Relaxed surfaces of DyZn5 (P6/mmm)

Miller indices refer to the conventional cell with roughly a = 5.2 Å, c = 4.2 Å. A slab's termination, or an adsorbate's site, needn't be the most stable one. Unless it was free, the lattice is the bulk crystal's, which may come from another functional.

A (0001) slab (4 Dy and 20 Zn atoms), relaxed in r2SCAN+rVV10 with the first 12 atoms held:
24
Lattice="5.2307 0 0 -2.6154 4.5299 0 0 0 29.7145" pbc="T T F"
Zn 2.615 0 11.777
Zn -1.308 2.265 11.777
Zn 1.308 2.265 11.777
Dy 0 0 13.831
Zn 2.615 1.51 13.831
Zn 0 3.02 13.831
Zn 2.615 0 15.884
Zn -1.308 2.265 15.884
Zn 1.308 2.265 15.884
Dy 0 0 17.938
Zn 2.615 1.51 17.938
Zn 0 3.02 17.938
Zn 2.615 0 7.502
Zn -1.308 2.265 7.502
Zn 1.308 2.265 7.502
Dy 0 0 9.748
Zn 2.615 1.51 9.671
Zn 0 3.02 9.671
Zn 2.615 0 20.026
Zn -1.308 2.265 20.026
Zn 1.308 2.265 20.026
Dy 0 0 21.86
Zn 2.615 1.51 22.226
Zn 0 3.02 22.226

A (20-21) slab (12 Dy and 60 Zn atoms), relaxed in r2SCAN+rVV10:
72
Lattice="9.7381 0 0 -2.8096 10.0771 0 0 0 27.2401" pbc="T T F"
Dy 6.905 10.043 7.976
Zn 2.005 8.717 8.212
Zn 3.327 3.633 8.365
Zn 6.602 0.461 8.588
Zn 1.016 2.771 8.587
Zn 4.482 8.037 8.613
Zn -0.432 8.202 8.593
Zn 5.689 2.76 8.74
Zn 4.891 5.598 8.743
Zn 8.245 2.456 8.815
Zn 6.956 7.158 8.771
Dy 3.436 0.903 9.655
Dy 2.03 6.052 9.695
Zn 7.012 4.652 9.909
Zn 5.422 9.668 10.413
Zn -0.38 3.954 10.615
Zn -1.087 6.486 10.598
Zn 3.015 8.989 10.63
Zn 0.25 1.444 10.685
Zn 4.524 3.972 10.692
Zn -1.85 8.956 10.656
Zn 2.052 3.31 10.915
Zn 0.604 8.301 11.041
Dy 5.58 6.909 11.582
Dy 6.929 1.997 11.652
Zn 2.054 0.536 12.292
Zn 0.622 5.634 12.327
Zn 7.907 4.917 12.532
Zn 3.779 2.399 12.615
Zn 1.698 9.986 12.638
Zn 3.046 4.919 12.656
Zn 2.364 7.455 12.676
Zn 6.56 9.974 12.651
Zn 4.14 9.269 12.912
Zn 5.484 4.265 13.013
Dy 0.684 2.892 13.559
Dy -0.78 7.941 13.681
Zn 4.159 6.569 14.227
Zn 5.502 1.564 14.328
Zn 7.944 0.848 14.602
Zn 3.083 0.86 14.589
Zn 7.279 3.379 14.564
Zn 6.596 5.915 14.584
Zn 5.863 8.434 14.626
Zn 1.735 5.917 14.708
Zn 0.66 0.221 14.948
Zn -0.718 5.2 14.913
Dy 2.713 8.836 15.588
Dy 4.062 3.925 15.658
Zn -0.7 2.533 16.199
Zn 7.59 7.524 16.325
Zn 5.119 6.862 16.548
Zn 6.628 1.844 16.61
Zn 1.755 1.878 16.584
Zn 0.991 4.348 16.642
Zn 0.284 6.88 16.625
Zn -0.346 9.39 16.555
Zn 4.221 1.166 16.827
Zn 2.63 6.181 17.331
Dy 7.613 4.782 17.545
Dy 6.207 9.931 17.585
Zn 1.398 8.378 18.426
Zn 2.686 3.675 18.469
Zn 4.752 5.235 18.497
Zn 3.954 8.074 18.5
Zn 0.337 2.632 18.647
Zn 5.16 2.797 18.627
Zn 5.85 0.296 18.652
Zn -1.111 8.063 18.654
Zn 6.315 7.201 18.875
Zn 7.638 2.116 19.028
Dy 2.738 0.791 19.264

A (11-21) slab (10 Dy and 50 Zn atoms), relaxed in r2SCAN+rVV10:
60
Lattice="9.0598 0 0 0 9.7381 0 0 0 26.3702" pbc="T T F"
Zn 0 0.558 8.041
Zn 3.111 3.568 8.65
Zn 5.949 3.568 8.65
Zn 1.535 8.34 8.615
Zn 7.525 8.34 8.615
Zn 2.269 1.114 8.67
Zn 6.79 1.114 8.67
Zn 2.372 5.956 8.734
Zn 6.688 5.956 8.734
Dy 0 3.483 8.886
Dy 4.53 8.294 8.897
Zn 4.53 1.756 9.751
Zn 0 6.624 9.782
Zn 2.261 2.459 10.944
Zn 6.799 2.459 10.944
Zn 3.018 0.054 10.951
Zn 6.041 0.054 10.951
Zn 1.52 4.901 10.973
Dy 4.53 4.857 11.004
Zn 7.54 4.901 10.973
Zn 2.255 7.337 10.964
Zn 6.805 7.337 10.964
Dy 0 9.652 11.042
Zn 0 3.135 12.08
Zn 4.53 8.012 12.053
Zn 1.525 1.399 13.178
Dy 4.53 1.398 13.214
Zn 7.535 1.399 13.178
Zn 2.265 3.839 13.185
Zn 6.795 3.839 13.185
Dy 0 6.28 13.156
Zn 3.005 6.28 13.192
Zn 6.055 6.28 13.192
Zn 2.265 8.708 13.185
Zn 6.795 8.708 13.185
Zn 4.53 4.544 14.29
Zn 0 9.405 14.318
Dy 4.53 7.765 15.328
Zn 2.275 0.342 15.406
Zn 6.785 0.342 15.406
Dy 0 2.822 15.366
Zn 3.01 2.778 15.397
Zn 6.05 2.778 15.397
Zn 2.269 5.219 15.426
Zn 6.791 5.219 15.426
Zn 1.511 7.625 15.419
Zn 7.548 7.625 15.419
Zn 4.53 1.054 16.588
Zn 0 5.923 16.619
Dy 4.53 4.196 17.484
Dy 0 9.122 17.473
Zn 2.158 1.723 17.636
Zn 6.902 1.723 17.636
Zn 1.419 4.11 17.721
Zn 7.641 4.11 17.721
Zn 2.26 6.564 17.7
Zn 6.799 6.564 17.7
Zn 2.995 9.077 17.755
Zn 6.065 9.077 17.755
Zn 4.53 7.121 18.329

A (11-20) slab (10 Dy and 50 Zn atoms), relaxed in r2SCAN+rVV10:
60
Lattice="8.214 0 0 0 9.0598 0 0 0 28.4168" pbc="T T F"
Zn 6.161 1.888 7.847
Zn 6.161 7.172 7.847
Zn 0.017 3.044 8.8
Zn 4.09 3.044 8.8
Zn 0.017 6.016 8.8
Zn 4.09 6.016 8.8
Dy 4.192 0 9.075
Dy 8.129 0 9.075
Zn 6.161 4.53 9.063
Zn 2.054 4.53 9.319
Zn 2.054 2.143 10.069
Zn 2.054 6.917 10.069
Zn 6.161 2.326 10.397
Zn 6.161 6.734 10.397
Zn 2.054 0 11.539
Zn 6.161 0 11.557
Zn 0.022 1.543 11.603
Zn 4.085 1.543 11.603
Dy 4.167 4.53 11.568
Dy 8.154 4.53 11.568
Zn 0.022 7.517 11.603
Zn 4.085 7.517 11.603
Zn 6.161 2.244 12.945
Zn 2.054 2.282 12.867
Zn 2.054 6.778 12.867
Zn 6.161 6.815 12.945
Zn 2.054 4.53 14.142
Dy 0 0 14.208
Dy 4.107 0 14.208
Zn 0 3.025 14.208
Zn 4.107 3.025 14.208
Zn 0 6.035 14.208
Zn 4.107 6.035 14.208
Zn 6.161 4.53 14.274
Zn 2.054 2.244 15.472
Zn 6.161 2.282 15.55
Zn 2.054 6.815 15.472
Zn 6.161 6.778 15.55
Zn 4.129 1.543 16.814
Zn 8.192 1.543 16.814
Dy 0.06 4.53 16.849
Dy 4.047 4.53 16.849
Zn 4.129 7.517 16.814
Zn 8.192 7.517 16.814
Zn 2.054 0 16.859
Zn 6.161 0 16.878
Zn 2.054 2.326 18.019
Zn 2.054 6.734 18.019
Zn 6.161 2.143 18.347
Zn 6.161 6.917 18.347
Zn 6.161 4.53 19.098
Dy 0.085 0 19.341
Dy 4.022 0 19.341
Zn 2.054 4.53 19.354
Zn 4.124 3.044 19.617
Zn 8.197 3.044 19.617
Zn 4.124 6.016 19.617
Zn 8.197 6.016 19.617
Zn 2.054 1.888 20.57
Zn 2.054 7.172 20.57

A (21-31) slab (14 Dy and 70 Zn atoms), relaxed in r2SCAN+rVV10:
84
Lattice="9.7381 0 0 -4.1188 12.647 0 0 0 26.4023" pbc="T T F"
Zn -0.642 2.231 7.861
Zn 7.526 4.188 7.93
Zn 5.476 10.626 8.076
Zn 3.14 11.223 8.415
Zn 5.234 4.936 8.455
Dy 6.26 1.479 8.623
Zn 0.18 4.865 8.599
Dy 4.174 7.828 8.635
Zn 2.722 5.174 8.796
Zn -1.91 11.192 8.769
Zn 0.654 11.488 8.771
Zn 3.145 0.781 9.176
Zn 1.504 2.715 9.164
Zn 1.041 7.099 9.175
Zn -0.629 9.01 9.334
Zn 6.635 9.272 9.866
Dy -0.015 0.182 10.044
Zn 3.849 3.169 9.968
Dy -2.05 6.347 10.034
Zn 1.797 9.48 9.954
Zn -1.013 3.23 10.189
Zn 6.253 3.727 10.57
Zn 4.22 10.104 10.559
Zn 2.428 11.885 10.818
Zn 4.475 5.544 10.851
Zn 2.741 7.375 11.117
Zn 4.812 1.107 11.151
Zn 2.37 1.649 11.541
Dy 1.436 4.71 11.599
Zn 0.329 7.931 11.56
Zn 5.213 7.962 11.615
Dy -0.586 11.085 11.591
Zn 7.278 1.627 11.663
Zn -2.079 8.511 12.136
Zn -0.024 2.183 12.259
Zn 5.963 10.375 12.332
Zn 7.96 4.028 12.487
Zn 6.265 5.899 12.712
Zn 4.216 12.184 12.705
Zn 1.03 0.083 13.201
Zn 5.899 0.083 13.201
Dy 4.878 3.258 13.226
Zn -1.03 6.407 13.201
Zn 3.839 6.407 13.201
Dy 2.801 9.555 13.176
Zn 3.462 0.629 13.698
Zn 1.414 6.915 13.69
Zn -0.281 8.786 13.915
Zn 1.716 2.439 14.07
Zn -2.036 10.631 14.143
Zn 0.019 4.303 14.266
Zn 0.401 11.187 14.739
Dy 8.264 1.728 14.811
Zn 2.466 4.852 14.788
Zn 7.349 4.882 14.843
Dy 6.242 8.103 14.803
Zn 5.308 11.164 14.861
Zn 4.938 5.439 15.285
Zn 2.866 11.707 15.251
Zn 5.251 0.929 15.584
Zn 3.204 7.269 15.551
Zn 3.459 2.71 15.843
Zn 1.426 9.087 15.833
Zn -1.046 9.583 16.214
Zn 5.882 3.333 16.448
Dy -0.01 6.467 16.368
Zn 3.829 9.645 16.434
Dy -2.045 12.631 16.359
Zn 1.044 3.542 16.536
Zn 8.307 3.803 17.068
Zn 6.638 5.714 17.228
Zn 6.174 10.099 17.239
Zn 4.533 12.033 17.227
Zn 7.025 1.325 17.631
Zn -0.15 1.622 17.633
Zn 4.957 7.639 17.606
Dy 3.505 4.985 17.768
Zn -2.239 7.949 17.803
Dy 1.418 11.335 17.779
Zn 2.445 7.878 17.947
Zn 4.538 1.591 17.987
Zn 2.202 2.187 18.326
Zn 0.152 8.626 18.472
Zn -1.417 10.583 18.542

A (11-21) slab (5 Dy and 25 Zn atoms), relaxed in r2SCAN+rVV10 with the first 12 atoms held:
30
Lattice="6.6504 0 0 0.4793 6.6331 0 0 0 25.2671" pbc="T T F"
Zn 0.24 0.223 10.979
Zn 2.536 0.297 12.082
Zn 4.833 1.403 12.082
Zn 0.479 2.508 12.082
Zn 1.747 4.719 12.082
Dy 5.073 4.719 12.082
Zn 2.776 2.583 13.185
Dy 0.479 0.446 14.288
Zn 3.804 0.446 14.288
Zn 5.073 2.657 14.288
Zn 0.719 3.762 14.288
Zn 3.016 4.868 14.288
Zn 4.542 2.212 7.517
Zn 2.533 4.371 7.517
Zn 3.205 0.06 7.632
Zn 0.291 3.192 7.632
Dy 0.009 0.009 7.794
Zn 4.813 4.478 8.674
Dy 2.559 2.38 9.848
Zn 4.561 0.115 9.871
Zn 5.835 2.335 9.858
Zn 0.443 4.541 9.871
Zn 2.75 5.652 9.858
Zn 5.311 4.941 15.48
Dy 3.007 2.798 16.392
Zn 5.095 0.598 16.624
Zn 6.371 2.849 16.576
Zn 0.964 5.039 16.624
Zn 3.301 6.149 16.576
Zn 0.899 0.836 17.259

A (21-31) slab (7 Dy and 35 Zn atoms), relaxed in r2SCAN+rVV10 with the first 16 atoms held:
42
Lattice="6.6504 0 0 3.0156 9.2594 0 0 0 26.1389" pbc="T T F"
Zn 7.13 4.965 11.094
Dy 2.536 2.817 11.621
Zn 5.862 2.817 11.621
Zn 7.369 7.447 11.621
Zn 4.593 0.67 12.148
Zn 5.312 8.856 12.411
Zn 3.016 7.782 12.674
Zn 6.89 1.005 13.201
Dy 5.073 5.635 13.201
Zn 8.398 5.635 13.201
Zn 7.13 3.487 13.728
Zn 4.833 2.414 13.991
Zn 2.536 1.34 14.255
Zn 2.776 3.822 14.781
Zn 4.284 8.452 14.781
Dy 7.609 8.452 14.781
Zn 4.435 0.054 7.847
Zn 5.023 8.497 7.891
Zn 3.569 6.557 8.432
Zn 2.083 1.715 8.635
Dy 7.148 6.421 8.57
Zn 2.574 4.218 8.795
Zn 6.874 3.229 9.18
Zn 4.552 2.235 9.267
Dy 6.599 0.053 10.01
Zn 4.83 4.637 9.969
Zn 3.272 0.035 10.123
Zn 5.035 7.114 10.551
Zn 2.772 5.976 10.832
Zn 3.027 6.342 15.276
Zn 7.375 5.294 15.566
Zn 5.111 4.141 15.823
Dy 7.226 1.995 16.365
Zn 5.304 6.619 16.438
Zn 3.651 2.071 16.499
Zn 5.628 9.064 17.027
Zn 3.293 8.072 17.204
Zn 7.579 7.094 17.582
Zn 5.068 0.356 17.665
Dy 2.971 4.869 17.758
Zn 6.533 4.818 17.97
Zn 5.225 2.786 18.34

A (11-20) slab (5 Dy and 25 Zn atoms), relaxed in r2SCAN+rVV10 with the first 12 atoms held:
30
Lattice="4.107 0 0 0 9.0598 0 0 0 27.1091" pbc="T T F"
Dy 0 0 11.593
Zn 0 3.02 11.593
Zn 2.054 4.53 11.593
Zn 0 6.04 11.593
Zn 2.054 2.265 12.901
Zn 2.054 6.795 12.901
Zn 2.054 0 14.208
Zn 0 1.51 14.208
Dy 0 4.53 14.208
Zn 0 7.55 14.208
Zn 2.054 2.265 15.516
Zn 2.054 6.795 15.516
Zn 2.054 2.805 7.82
Zn 2.054 6.255 7.82
Zn 0 1.463 8.686
Zn 0 7.597 8.686
Zn 2.054 0 9.134
Dy 0 4.53 9.06
Zn 2.054 2.199 10.336
Zn 2.054 6.861 10.336
Dy 0 0 16.748
Zn 0 2.974 16.794
Zn 2.054 4.53 16.828
Zn 0 6.085 16.794
Zn 2.054 2.436 18.345
Zn 2.054 6.624 18.345
Zn 2.054 0 19.004
Dy 0 4.53 19.248
Zn 0 1.451 19.369
Zn 0 7.609 19.369

A (10-10) slab (4 Dy and 20 Zn atoms), relaxed in r2SCAN+rVV10 with the first 12 atoms held:
24
Lattice="4.107 0 0 0 5.2307 0 0 0 31.9497" pbc="T T F"
Zn 2.054 0 12.2
Dy 0 2.615 12.2
Zn 0 0 13.71
Zn 2.054 1.308 14.465
Zn 2.054 3.923 14.465
Zn 0 2.615 15.22
Dy 0 0 16.73
Zn 2.054 2.615 16.73
Zn 0 2.615 18.24
Zn 2.054 1.308 18.995
Zn 2.054 3.923 18.995
Zn 0 0 19.75
Zn 2.054 2.615 7.632
Dy 0 0 7.81
Zn 0 2.615 9.132
Zn 2.054 1.306 9.943
Zn 2.054 3.925 9.943
Zn 0 0 10.753
Dy 0 2.615 21.228
Zn 2.054 0 21.288
Zn 0 0 23.165
Zn 2.054 1.369 23.439
Zn 2.054 3.861 23.439
Zn 0 2.615 24.15

A (11-22) slab (7 Dy and 35 Zn atoms), relaxed in r2SCAN+rVV10:
42
Lattice="6.6504 0 0 0 9.0598 0 0 0 26.6459" pbc="T T F"
Zn 4.507 2.111 7.781
Zn 6.617 3.285 8.259
Zn 3.198 0.041 8.489
Zn 6.514 5.999 8.473
Dy 0.065 0.093 8.652
Zn 2.222 2.28 9.094
Zn 2.144 6.956 9.174
Zn 4.556 7.471 9.887
Zn 1.326 4.539 10.005
Zn 4.501 1.474 10.214
Dy 4.623 4.477 10.171
Zn 0.208 2.273 10.822
Zn 0.196 6.775 10.918
Zn 2.522 2.962 11.644
Zn 2.541 6.029 11.624
Zn 5.851 9.019 11.702
Dy 2.512 9.013 11.789
Zn 4.852 2.274 12.549
Zn 4.812 6.766 12.495
Zn 0.479 1.53 13.323
Dy 0.479 4.513 13.323
Zn 3.804 4.519 13.323
Zn 0.479 7.492 13.323
Zn 2.757 2.274 14.097
Zn 2.796 6.766 14.151
Zn 1.758 9.019 14.944
Dy 5.097 9.013 14.857
Zn 5.087 2.962 15.002
Zn 5.068 6.029 15.022
Zn 0.763 6.775 15.728
Zn 0.75 2.273 15.823
Zn 3.108 1.474 16.432
Dy 2.986 4.477 16.475
Zn 6.283 4.539 16.64
Zn 3.053 7.471 16.759
Zn 5.465 6.956 17.472
Zn 5.387 2.28 17.551
Dy 0.893 0.093 17.994
Zn 4.411 0.041 18.157
Zn 1.095 5.999 18.173
Zn 0.992 3.285 18.387
Zn 3.102 2.111 18.865

A (10-11) slab (10 Dy and 50 Zn atoms), relaxed in r2SCAN+rVV10:
60
Lattice="6.6504 0 0 2.5363 9.6185 0 0 0 30.5532" pbc="T T F"
Zn 4.559 1.91 7.802
Zn 6.791 2.916 7.904
Zn 4.521 7.576 8.326
Zn 3.297 0.007 8.987
Zn 2.33 2.401 9.006
Zn 7.878 4.809 9.137
Zn 6.829 7.096 9.137
Dy 0.079 0.152 9.248
Dy 4.72 4.719 9.24
Zn 2.579 6.804 9.956
Zn 4.506 1.901 10.342
Zn 6.873 2.893 10.663
Zn 4.832 7.818 10.794
Zn 2.552 3.851 11.144
Zn 7.125 8.796 11.102
Zn 3.767 5.885 12.148
Zn 4.841 3.509 12.241
Dy 7.153 5.911 12.16
Zn 2.739 8.263 12.197
Dy 2.476 1.042 12.3
Zn 5.884 1.072 12.27
Zn 7.125 3.082 13.238
Zn 5.056 7.808 13.286
Zn 2.771 4.047 13.729
Zn 7.357 8.816 13.732
Zn 5.077 5.035 14.247
Zn 0.443 0.171 14.304
Zn 1.747 2.17 15.277
Dy 5.073 2.17 15.277
Zn 7.382 4.58 15.276
Dy 3.016 6.979 15.277
Zn 6.341 6.979 15.277
Zn 5.3 9.378 15.277
Zn 3.052 4.168 16.25
Zn 7.605 8.923 16.307
Zn 0.724 0.293 16.824
Zn 5.325 5.141 16.822
Zn 3.02 1.257 17.315
Zn 7.626 6.15 17.267
Zn 5.304 0.83 18.312
Dy 1.019 3.297 18.253
Zn 4.262 3.268 18.283
Zn 3.292 5.695 18.357
Dy 5.529 8.047 18.393
Zn 2.264 8.072 18.405
Zn 0.943 0.488 19.409
Zn 5.557 5.162 19.451
Zn 7.85 6.14 19.759
Zn 3.272 1.446 19.891
Zn 5.64 2.438 20.212
Zn 3.452 7.154 20.597
Dy 3.416 4.187 21.306
Dy 7.962 9.238 21.313
Zn 5.853 6.862 21.416
Zn 4.804 9.149 21.416
Zn 1.165 1.938 21.547
Zn 6.849 4.332 21.566
Zn 8.16 6.382 22.227
Zn 3.355 1.423 22.649
Zn 5.586 2.429 22.751

A (20-21) slab (6 Dy and 30 Zn atoms), relaxed in r2SCAN+rVV10 with the first 12 atoms held:
36
Lattice="5.2307 0 0 2.6154 9.3803 0 0 0 26.579" pbc="T T F"
Dy 5.231 7.193 11.637
Zn 5.231 2.138 12.298
Zn 1.308 4.301 12.628
Zn 3.923 4.301 12.628
Zn 2.615 8.991 12.628
Zn 2.615 6.464 12.959
Dy 2.615 1.409 13.62
Zn 5.231 5.734 14.281
Zn 5.231 3.207 14.612
Zn 3.923 7.897 14.612
Zn 6.538 7.897 14.612
Zn 5.231 0.68 14.942
Dy 5.231 0.164 7.954
Zn 2.615 4.214 8.248
Zn 2.615 1.757 8.572
Zn 3.965 6.364 8.615
Zn 6.497 6.364 8.615
Zn 5.231 8.567 8.828
Dy 5.231 3.597 9.687
Zn 2.615 7.852 10.284
Zn 1.328 0.666 10.647
Zn 3.902 0.666 10.647
Zn 2.615 5.348 10.638
Zn 2.615 2.84 10.97
Dy 2.615 4.97 15.596
Zn 5.231 9.33 16.25
Zn 1.325 2.145 16.573
Zn 3.906 2.145 16.573
Zn 5.231 6.793 16.567
Zn 5.231 4.196 17.231
Dy 2.615 8.615 17.592
Zn 2.615 3.605 18.299
Zn 3.829 5.906 18.512
Zn 6.632 5.906 18.512
Zn 2.615 1.056 18.601
Zn 5.231 7.971 18.942
